Relaxed point defects in LaPd (I41/amd)

Each is one defect in a periodic cell, named by the atoms that it adds and removes. Nearby atoms may have rearranged, and its site needn't be the most stable one. Unless it was free, the lattice is the bulk crystal's, which may come from another functional.

One interstitial H atom (HLa8Pd8), relaxed in PBE with the lattice free:
17
Lattice="4.2178 4.2178 0 4.2163 -4.2163 0 -6.3244 6.3245 -11.7502" pbc="T T T"
Pd -2.216 3.151 -10.797
Pd -1.99 7.373 -10.797
La 0.008 5.166 -10.103
La -4.214 5.358 -10.103
H 0.006 3.154 -8.809
La -2.006 3.151 -7.516
La 2.018 3.157 -7.516
Pd 0.003 0.933 -6.822
Pd 0.008 5.375 -6.822
Pd 2.114 1.046 -4.803
Pd 2.114 5.263 -4.784
La 4.223 3.155 -4.291
La 0.006 3.154 -4.247
La 2.114 1.046 -1.621
La 6.331 1.046 -1.578
Pd 4.222 -1.062 -1.065
Pd 4.223 3.155 -1.085
